Relaxed structures from a DFT study of Fe on Al's site at the antiphase boundary on (110) in IrAl (Pm-3m)

They can include metastable forms and reference structures, such as a clean host or a free molecule. Learned potentials proposed many of the starting structures, and made any amorphous part.

A guest at one site (Al65FeIr66, net moment 4.2 μB), relaxed in r2SCAN:
132
Lattice="0 8.4674 0 -8.9811 0 0 -1.4968 0.7234 23.4705" pbc="T T T"
Ir -8.977 1.734 0.931
Ir -5.984 1.733 0.931
Ir -2.99 1.732 0.928
Al -7.481 3.847 0.935
Al -4.488 3.848 0.936
Al -1.493 3.848 0.935
Ir -8.977 5.963 0.931
Ir -5.984 5.963 0.931
Ir -2.99 5.964 0.929
Al -7.481 8.081 0.935
Al -4.488 8.081 0.934
Al -1.492 8.081 0.933
Ir -8.978 3.845 3.037
Ir -5.985 3.844 3.037
Ir -2.991 3.844 3.036
Ir -8.978 8.078 3.036
Ir -5.984 8.078 3.036
Ir -2.991 8.078 3.033
Al -7.481 1.726 3.057
Al -4.488 1.727 3.057
Al -1.493 1.727 3.057
Al -7.481 5.961 3.057
Al -4.488 5.961 3.057
Al -1.494 5.961 3.057
Ir -8.979 1.719 5.143
Ir -5.985 1.719 5.143
Ir -2.991 1.719 5.142
Ir -8.979 5.953 5.143
Ir -5.985 5.953 5.143
Ir -2.991 5.953 5.142
Al -7.482 3.835 5.181
Al -4.488 3.835 5.18
Al -1.494 3.835 5.18
Al -7.482 8.069 5.18
Al -4.488 8.069 5.18
Al -1.494 8.069 5.18
Ir -8.979 3.817 7.243
Ir -5.985 3.817 7.243
Ir -2.991 3.817 7.243
Ir -8.979 8.051 7.243
Ir -5.985 8.051 7.243
Ir -2.991 8.051 7.243
Al -7.482 1.705 7.316
Al -4.488 1.705 7.316
Al -1.494 1.705 7.316
Al -7.482 5.939 7.317
Al -4.488 5.939 7.316
Al -1.494 5.939 7.317
Ir -8.978 1.587 9.365
Ir -5.985 1.586 9.364
Ir -2.991 1.586 9.364
Al -7.482 3.742 9.449
Al -4.488 3.742 9.449
Al -1.495 3.742 9.449
Ir -8.978 5.82 9.365
Ir -5.984 5.82 9.364
Ir -2.991 5.82 9.364
Al -7.482 7.976 9.449
Al -4.488 7.976 9.448
Al -1.494 7.976 9.449
Al -8.976 0.45 11.653
Al -5.982 0.45 11.653
Al -2.989 0.45 11.654
Ir -7.48 2.605 11.736
Ir -4.486 2.605 11.737
Ir -1.493 2.605 11.736
Al -8.976 4.683 11.654
Al -5.982 4.683 11.653
Al -2.989 4.684 11.653
Ir -7.48 6.839 11.736
Ir -4.486 6.839 11.737
Ir -1.493 6.839 11.736
Al -8.977 2.486 13.785
Al -5.983 2.486 13.786
Al -2.989 2.486 13.786
Al -8.977 6.72 13.785
Al -5.983 6.72 13.786
Al -2.989 6.72 13.786
Ir -7.48 4.608 13.856
Ir -4.486 4.608 13.857
Ir -1.492 4.608 13.856
Ir -7.479 8.842 13.857
Ir -4.486 8.841 13.859
Ir -1.492 8.842 13.856
Al -8.977 4.59 15.922
Al -5.984 4.59 15.921
Al -2.989 4.59 15.921
Al -8.977 8.824 15.921
Al -5.984 8.824 15.924
Al -2.988 8.824 15.923
Ir -7.48 2.474 15.955
Ir -4.486 2.473 15.958
Ir -1.492 2.474 15.955
Ir -7.48 6.704 15.955
Ir -4.486 6.705 15.958
Ir -1.492 6.704 15.955
Al -5.983 2.464 18.044
Al -2.99 2.464 18.044
Al -5.983 6.696 18.044
Al -2.99 6.696 18.044
Al -8.977 2.457 18.051
Ir -7.481 4.58 18.061
Ir -4.486 4.58 18.065
Ir -1.492 4.58 18.061
Al -8.977 6.704 18.051
Ir -7.473 8.813 18.057
Ir -4.486 8.813 18.067
Ir -1.5 8.813 18.056
Ir -7.472 2.467 20.175
Ir -4.487 2.46 20.176
Ir -1.502 2.467 20.174
Al -8.977 4.575 20.166
Al -5.986 4.576 20.166
Al -2.987 4.576 20.166
Ir -7.472 6.683 20.176
Ir -4.486 6.69 20.176
Ir -1.5 6.683 20.175
Fe -8.977 8.81 20.168
Al -5.991 8.809 20.167
Al -2.982 8.809 20.167
Al -8.978 2.449 22.278
Al -5.984 2.457 22.286
Al -2.99 2.457 22.286
Ir -7.481 4.573 22.293
Ir -4.487 4.573 22.289
Ir -1.492 4.573 22.293
Al -8.977 6.697 22.28
Al -5.984 6.689 22.287
Al -2.99 6.689 22.286
Ir -7.472 8.806 22.298
Ir -4.487 8.807 22.287
Ir -1.501 8.806 22.297

A guest at one site (Al65FeIr66, net moment 4.3 μB), relaxed in r2SCAN:
132
Lattice="0 8.4674 0 -8.9811 0 0 -1.4968 0.7234 23.4705" pbc="T T T"
Ir -8.978 1.73 0.926
Ir -5.984 1.73 0.926
Ir -2.99 1.73 0.926
Al -7.481 3.847 0.935
Al -4.487 3.847 0.935
Al -1.494 3.847 0.935
Ir -8.978 5.964 0.926
Ir -5.984 5.964 0.926
Ir -2.991 5.964 0.926
Al -7.481 8.08 0.935
Al -4.487 8.08 0.935
Al -1.494 8.08 0.935
Ir -8.978 3.843 3.033
Ir -5.985 3.843 3.033
Ir -2.991 3.843 3.033
Ir -8.978 8.076 3.034
Ir -5.985 8.077 3.034
Ir -2.991 8.077 3.034
Al -7.481 1.725 3.057
Al -4.488 1.725 3.056
Al -1.494 1.725 3.057
Al -7.481 5.959 3.057
Al -4.488 5.959 3.057
Al -1.494 5.959 3.057
Ir -8.979 1.718 5.14
Ir -5.984 1.718 5.141
Ir -2.992 1.718 5.141
Ir -8.979 5.95 5.143
Ir -5.985 5.951 5.141
Ir -2.991 5.952 5.141
Al -7.481 3.833 5.18
Al -4.488 3.834 5.179
Al -1.495 3.833 5.179
Al -7.481 8.067 5.18
Al -4.488 8.067 5.181
Al -1.495 8.067 5.18
Ir -8.979 3.812 7.242
Ir -5.985 3.817 7.242
Ir -2.991 3.817 7.241
Ir -8.979 8.051 7.24
Ir -5.985 8.05 7.243
Ir -2.991 8.05 7.243
Al -7.478 1.703 7.313
Al -4.488 1.705 7.318
Al -1.498 1.703 7.312
Al -7.482 5.938 7.318
Al -4.488 5.938 7.315
Al -1.494 5.937 7.317
Ir -8.98 1.602 9.351
Ir -5.986 1.588 9.364
Ir -2.99 1.589 9.364
Al -7.476 3.749 9.447
Al -4.488 3.745 9.448
Al -1.501 3.75 9.448
Ir -8.979 5.822 9.364
Ir -5.983 5.824 9.363
Ir -2.993 5.824 9.362
Al -7.482 7.979 9.449
Al -1.495 7.978 9.448
Al -4.488 7.98 9.452
Fe -8.977 0.452 11.63
Al -5.989 0.457 11.658
Al -2.982 0.457 11.659
Ir -7.488 2.602 11.732
Ir -4.486 2.613 11.737
Ir -1.485 2.603 11.731
Al -8.976 4.686 11.653
Al -5.986 4.688 11.654
Al -2.986 4.689 11.654
Ir -7.477 6.842 11.743
Ir -4.486 6.844 11.739
Ir -1.493 6.843 11.743
Al -8.977 2.477 13.782
Al -5.986 2.487 13.783
Al -2.987 2.487 13.783
Al -8.976 6.726 13.787
Al -5.981 6.719 13.788
Al -2.991 6.719 13.788
Ir -7.479 4.608 13.858
Ir -4.486 4.607 13.86
Ir -1.493 4.607 13.858
Ir -7.476 8.838 13.867
Ir -4.486 8.844 13.861
Ir -1.495 8.838 13.866
Al -8.976 4.588 15.92
Al -5.984 4.589 15.922
Al -2.988 4.589 15.922
Al -8.977 8.822 15.923
Al -5.984 8.823 15.922
Al -2.988 8.823 15.922
Ir -7.48 2.473 15.961
Ir -4.486 2.472 15.96
Ir -1.492 2.473 15.961
Ir -7.479 6.701 15.965
Ir -4.486 6.705 15.962
Ir -1.492 6.701 15.965
Al -8.977 2.463 18.045
Al -5.983 2.463 18.044
Al -2.989 2.463 18.044
Al -8.977 6.696 18.046
Al -5.983 6.696 18.046
Al -2.989 6.696 18.046
Ir -7.48 4.578 18.07
Ir -4.486 4.579 18.069
Ir -1.492 4.578 18.07
Ir -7.479 8.813 18.069
Ir -4.486 8.813 18.068
Ir -1.492 8.813 18.069
Ir -7.48 2.458 20.176
Ir -4.486 2.458 20.176
Ir -1.493 2.458 20.177
Al -8.977 4.575 20.167
Al -5.983 4.575 20.167
Al -2.99 4.575 20.166
Ir -7.48 6.692 20.177
Ir -4.486 6.692 20.176
Ir -1.493 6.692 20.177
Al -8.977 8.809 20.167
Al -5.983 8.809 20.166
Al -2.99 8.809 20.167
Al -8.977 2.456 22.286
Al -5.984 2.456 22.286
Al -2.99 2.456 22.286
Ir -7.481 4.573 22.287
Ir -4.487 4.573 22.286
Ir -1.493 4.573 22.287
Al -8.977 6.69 22.286
Al -5.984 6.69 22.286
Al -2.99 6.69 22.286
Ir -7.481 8.807 22.286
Ir -4.487 8.806 22.286
Ir -1.493 8.806 22.287

A guest at one site (Al65FeIr66, net moment 4.2 μB), relaxed in r2SCAN:
132
Lattice="0 8.4674 0 -8.9811 0 0 -1.4968 0.7234 23.4705" pbc="T T T"
Ir -8.978 1.732 0.926
Ir -5.984 1.732 0.926
Ir -2.99 1.732 0.926
Al -7.481 3.848 0.935
Al -4.487 3.848 0.935
Al -1.494 3.848 0.935
Ir -8.978 5.966 0.927
Ir -5.984 5.966 0.927
Ir -2.99 5.966 0.926
Al -7.481 8.082 0.935
Al -4.487 8.082 0.935
Al -1.494 8.082 0.935
Ir -8.978 3.846 3.034
Ir -5.985 3.846 3.034
Ir -2.991 3.845 3.034
Ir -8.978 8.079 3.034
Ir -5.984 8.079 3.034
Ir -2.991 8.079 3.034
Al -7.481 1.728 3.057
Al -4.488 1.728 3.057
Al -1.494 1.728 3.057
Al -7.482 5.961 3.057
Al -4.487 5.962 3.057
Al -1.494 5.961 3.058
Ir -8.979 1.72 5.141
Ir -5.985 1.72 5.141
Ir -2.991 1.72 5.141
Ir -8.978 5.954 5.142
Ir -5.985 5.954 5.141
Ir -2.991 5.954 5.142
Al -7.482 3.836 5.181
Al -4.488 3.836 5.18
Al -1.494 3.836 5.181
Al -7.481 8.07 5.181
Al -4.488 8.07 5.181
Al -1.494 8.07 5.181
Ir -8.978 3.818 7.243
Ir -5.985 3.818 7.242
Ir -2.991 3.818 7.242
Ir -8.978 8.052 7.244
Ir -5.985 8.053 7.243
Ir -2.991 8.053 7.244
Al -7.482 1.706 7.316
Al -4.488 1.707 7.32
Al -1.494 1.706 7.316
Al -7.482 5.939 7.318
Al -4.487 5.94 7.315
Al -1.494 5.94 7.318
Ir -8.979 1.586 9.364
Ir -5.992 1.59 9.368
Ir -2.984 1.59 9.369
Al -7.48 3.744 9.449
Al -4.488 3.741 9.448
Al -1.496 3.744 9.448
Ir -8.979 5.817 9.367
Ir -5.983 5.821 9.362
Ir -2.992 5.821 9.363
Al -7.482 7.975 9.45
Al -4.488 7.98 9.446
Al -1.494 7.976 9.45
Al -8.976 0.449 11.659
Al -5.984 0.449 11.652
Al -2.988 0.449 11.653
Ir -7.474 2.605 11.734
Ir -4.487 2.606 11.742
Ir -1.497 2.605 11.731
Al -8.976 4.684 11.658
Al -5.98 4.685 11.651
Al -2.992 4.686 11.651
Ir -7.476 6.838 11.734
Ir -4.487 6.841 11.736
Ir -1.495 6.838 11.733
Fe -8.977 2.487 13.776
Al -5.986 2.483 13.79
Al -2.986 2.483 13.789
Al -8.977 6.716 13.784
Al -5.985 6.718 13.786
Al -2.988 6.718 13.786
Ir -7.474 4.607 13.853
Ir -4.486 4.609 13.859
Ir -1.498 4.608 13.852
Ir -7.477 8.834 13.856
Ir -4.486 8.837 13.859
Ir -1.495 8.834 13.856
Al -8.977 4.579 15.913
Al -5.985 4.589 15.922
Al -2.988 4.589 15.922
Al -8.977 8.827 15.917
Al -5.983 8.819 15.922
Al -2.989 8.819 15.922
Ir -7.472 2.468 15.963
Ir -4.486 2.47 15.961
Ir -1.499 2.468 15.962
Ir -7.481 6.703 15.962
Ir -4.486 6.703 15.962
Ir -1.492 6.702 15.961
Al -8.977 2.463 18.042
Al -5.986 2.463 18.043
Al -2.987 2.462 18.042
Al -8.977 6.696 18.043
Al -5.984 6.696 18.044
Al -2.989 6.696 18.044
Ir -7.481 4.581 18.07
Ir -4.486 4.579 18.069
Ir -1.492 4.581 18.07
Ir -7.48 8.81 18.071
Ir -4.486 8.812 18.069
Ir -1.492 8.81 18.071
Ir -7.48 2.458 20.177
Ir -4.486 2.458 20.175
Ir -1.493 2.459 20.176
Al -8.977 4.576 20.166
Al -5.984 4.576 20.166
Al -2.989 4.576 20.166
Ir -7.48 6.692 20.178
Ir -4.487 6.692 20.176
Ir -1.493 6.692 20.178
Al -8.977 8.809 20.167
Al -5.984 8.81 20.166
Al -2.989 8.81 20.166
Al -8.978 2.457 22.286
Al -5.984 2.457 22.285
Al -2.99 2.457 22.285
Ir -7.48 4.574 22.287
Ir -4.487 4.574 22.286
Ir -1.493 4.574 22.287
Al -8.978 6.691 22.286
Al -5.984 6.691 22.286
Al -2.99 6.691 22.286
Ir -7.481 8.808 22.287
Ir -4.487 8.808 22.286
Ir -1.493 8.808 22.287

A guest at one site (Al65FeIr66, net moment 4.3 μB), relaxed in r2SCAN:
132
Lattice="0 8.4674 0 -8.9811 0 0 -1.4968 0.7234 23.4705" pbc="T T T"
Ir -8.978 1.732 0.927
Ir -5.984 1.732 0.927
Ir -2.991 1.732 0.927
Al -7.481 3.848 0.936
Al -4.487 3.848 0.935
Al -1.494 3.848 0.935
Ir -8.978 5.966 0.928
Ir -5.984 5.966 0.928
Ir -2.99 5.966 0.927
Al -7.481 8.082 0.936
Al -4.487 8.082 0.935
Al -1.494 8.082 0.935
Ir -8.978 3.845 3.034
Ir -5.984 3.845 3.034
Ir -2.991 3.845 3.034
Ir -8.978 8.079 3.034
Ir -5.984 8.079 3.034
Ir -2.991 8.079 3.034
Al -7.481 1.727 3.057
Al -4.488 1.727 3.057
Al -1.494 1.727 3.057
Al -7.481 5.961 3.057
Al -4.488 5.961 3.057
Al -1.494 5.961 3.057
Ir -8.979 1.72 5.141
Ir -5.985 1.72 5.141
Ir -2.991 1.72 5.141
Ir -8.979 5.954 5.141
Ir -5.985 5.954 5.141
Ir -2.991 5.954 5.141
Al -7.482 3.836 5.181
Al -4.488 3.836 5.181
Al -1.494 3.836 5.18
Al -7.482 8.069 5.18
Al -4.488 8.069 5.18
Al -1.494 8.069 5.181
Ir -8.979 3.818 7.242
Ir -5.985 3.818 7.242
Ir -2.991 3.818 7.242
Ir -8.979 8.052 7.242
Ir -5.985 8.052 7.242
Ir -2.991 8.052 7.242
Al -7.481 1.706 7.317
Al -4.488 1.706 7.316
Al -1.494 1.706 7.317
Al -7.482 5.94 7.317
Al -4.488 5.94 7.316
Al -1.494 5.94 7.317
Ir -8.978 1.586 9.364
Ir -5.984 1.587 9.363
Ir -2.991 1.587 9.364
Al -7.482 3.743 9.45
Al -4.488 3.743 9.447
Al -1.494 3.743 9.45
Ir -8.978 5.821 9.365
Ir -5.985 5.82 9.363
Ir -2.991 5.82 9.363
Al -7.481 7.977 9.449
Al -4.488 7.977 9.449
Al -1.495 7.977 9.449
Al -8.976 0.448 11.652
Al -5.985 0.451 11.656
Al -2.987 0.45 11.656
Ir -7.481 2.606 11.734
Ir -4.486 2.605 11.734
Ir -1.491 2.606 11.733
Al -8.976 4.684 11.655
Al -5.984 4.683 11.653
Al -2.987 4.684 11.653
Ir -7.478 6.838 11.733
Ir -4.486 6.839 11.735
Ir -1.493 6.838 11.733
Al -8.977 2.483 13.789
Al -5.983 2.486 13.783
Al -2.99 2.486 13.783
Al -8.976 6.723 13.788
Al -5.982 6.718 13.784
Al -2.99 6.718 13.784
Ir -7.478 4.608 13.853
Ir -4.486 4.607 13.856
Ir -1.493 4.608 13.852
Ir -7.475 8.841 13.852
Ir -4.486 8.84 13.857
Ir -1.496 8.84 13.85
Al -8.977 4.587 15.92
Al -5.985 4.588 15.921
Al -2.987 4.588 15.921
Fe -8.977 8.821 15.93
Al -5.988 8.822 15.923
Al -2.983 8.822 15.922
Ir -7.473 2.476 15.957
Ir -4.486 2.472 15.959
Ir -1.499 2.476 15.956
Ir -7.474 6.698 15.958
Ir -4.486 6.702 15.959
Ir -1.497 6.697 15.957
Al -8.977 2.455 18.037
Al -5.984 2.463 18.044
Al -2.989 2.463 18.044
Al -8.977 6.701 18.039
Al -5.983 6.695 18.045
Al -2.989 6.695 18.045
Ir -7.481 4.578 18.072
Ir -4.486 4.578 18.07
Ir -1.492 4.578 18.072
Ir -7.472 8.81 18.078
Ir -4.486 8.812 18.069
Ir -1.5 8.81 18.077
Ir -7.481 2.46 20.18
Ir -4.486 2.459 20.177
Ir -1.492 2.46 20.18
Al -8.977 4.575 20.165
Al -5.984 4.575 20.166
Al -2.989 4.575 20.166
Ir -7.48 6.69 20.181
Ir -4.487 6.691 20.178
Ir -1.493 6.69 20.18
Al -8.977 8.809 20.167
Al -5.984 8.809 20.166
Al -2.989 8.809 20.165
Al -8.978 2.457 22.286
Al -5.984 2.457 22.286
Al -2.99 2.457 22.286
Ir -7.481 4.574 22.289
Ir -4.487 4.573 22.288
Ir -1.493 4.574 22.289
Al -8.977 6.69 22.287
Al -5.984 6.69 22.286
Al -2.99 6.69 22.286
Ir -7.48 8.807 22.289
Ir -4.487 8.807 22.286
Ir -1.493 8.807 22.289

A guest at one site (Al65FeIr66, net moment 4.3 μB), relaxed in r2SCAN:
132
Lattice="0 8.4674 0 -8.9811 0 0 -1.4968 0.7234 23.4705" pbc="T T T"
Ir -8.985 1.731 0.937
Ir -5.975 1.731 0.938
Ir -2.99 1.731 0.927
Al -7.481 3.84 0.928
Al -4.487 3.848 0.936
Al -1.494 3.848 0.935
Ir -8.977 5.965 0.932
Ir -5.985 5.965 0.933
Ir -2.99 5.965 0.929
Al -7.481 8.088 0.929
Al -4.487 8.08 0.936
Al -1.494 8.08 0.936
Ir -8.978 3.846 3.038
Ir -5.985 3.846 3.039
Ir -2.991 3.844 3.036
Ir -8.978 8.075 3.039
Ir -5.985 8.075 3.039
Ir -2.991 8.077 3.036
Al -7.481 1.726 3.058
Al -4.489 1.726 3.056
Al -1.492 1.726 3.055
Al -7.481 5.959 3.056
Al -4.488 5.96 3.057
Al -1.493 5.96 3.057
Ir -8.979 1.718 5.144
Ir -5.985 1.718 5.144
Ir -2.991 1.718 5.142
Ir -8.978 5.952 5.144
Ir -5.985 5.952 5.145
Ir -2.991 5.952 5.143
Al -7.482 3.833 5.18
Al -4.488 3.834 5.18
Al -1.494 3.834 5.18
Al -7.482 8.068 5.18
Al -4.488 8.068 5.18
Al -1.494 8.068 5.18
Ir -8.979 3.816 7.244
Ir -5.985 3.816 7.244
Ir -2.991 3.816 7.243
Ir -8.979 8.05 7.244
Ir -5.985 8.05 7.244
Ir -2.991 8.05 7.243
Al -7.482 1.704 7.317
Al -4.487 1.704 7.316
Al -1.494 1.704 7.316
Al -7.481 5.937 7.316
Al -4.488 5.938 7.316
Al -1.494 5.938 7.316
Ir -8.978 1.586 9.365
Ir -5.984 1.585 9.364
Ir -2.991 1.586 9.364
Al -7.482 3.741 9.448
Al -4.488 3.741 9.448
Al -1.495 3.741 9.448
Ir -8.978 5.819 9.365
Ir -5.984 5.82 9.364
Ir -2.991 5.82 9.364
Al -7.482 7.975 9.448
Al -4.488 7.974 9.448
Al -1.494 7.975 9.448
Al -8.976 0.449 11.654
Al -5.982 0.449 11.654
Al -2.989 0.449 11.654
Ir -7.48 2.605 11.737
Ir -4.486 2.605 11.737
Ir -1.493 2.605 11.737
Al -8.976 4.683 11.654
Al -5.983 4.683 11.653
Al -2.989 4.684 11.653
Ir -7.48 6.839 11.737
Ir -4.486 6.838 11.738
Ir -1.493 6.838 11.737
Al -8.977 2.487 13.785
Al -5.983 2.487 13.785
Al -2.99 2.487 13.786
Al -8.977 6.721 13.785
Al -5.983 6.72 13.786
Al -2.989 6.72 13.786
Ir -7.479 4.608 13.858
Ir -4.486 4.608 13.859
Ir -1.492 4.608 13.858
Ir -7.479 8.842 13.858
Ir -4.486 8.842 13.859
Ir -1.492 8.842 13.858
Al -8.977 4.59 15.922
Al -5.983 4.59 15.922
Al -2.989 4.59 15.922
Al -8.977 8.825 15.922
Al -5.983 8.824 15.922
Al -2.989 8.824 15.922
Ir -7.479 2.473 15.957
Ir -4.486 2.473 15.96
Ir -1.492 2.473 15.957
Ir -7.48 6.706 15.957
Ir -4.486 6.706 15.959
Ir -1.492 6.706 15.957
Al -8.977 2.465 18.044
Al -5.985 2.465 18.047
Al -2.988 2.465 18.046
Al -8.977 6.699 18.045
Al -5.984 6.698 18.044
Al -2.989 6.698 18.044
Ir -7.48 4.583 18.063
Ir -4.486 4.581 18.065
Ir -1.492 4.583 18.063
Ir -7.48 8.812 18.063
Ir -4.486 8.814 18.066
Ir -1.492 8.812 18.063
Ir -7.473 2.46 20.165
Ir -4.487 2.459 20.175
Ir -1.502 2.46 20.164
Al -8.977 4.57 20.173
Al -5.983 4.578 20.166
Al -2.99 4.578 20.166
Ir -7.481 6.693 20.169
Ir -4.487 6.693 20.173
Ir -1.492 6.693 20.168
Al -8.977 8.818 20.174
Al -5.983 8.81 20.166
Al -2.99 8.81 20.166
Fe -8.977 2.457 22.286
Al -5.991 2.457 22.286
Al -2.983 2.457 22.286
Ir -7.472 4.583 22.286
Ir -4.487 4.576 22.286
Ir -1.502 4.583 22.285
Al -8.977 6.691 22.286
Al -5.986 6.691 22.286
Al -2.987 6.691 22.286
Ir -7.472 8.798 22.288
Ir -4.487 8.806 22.286
Ir -1.501 8.798 22.286
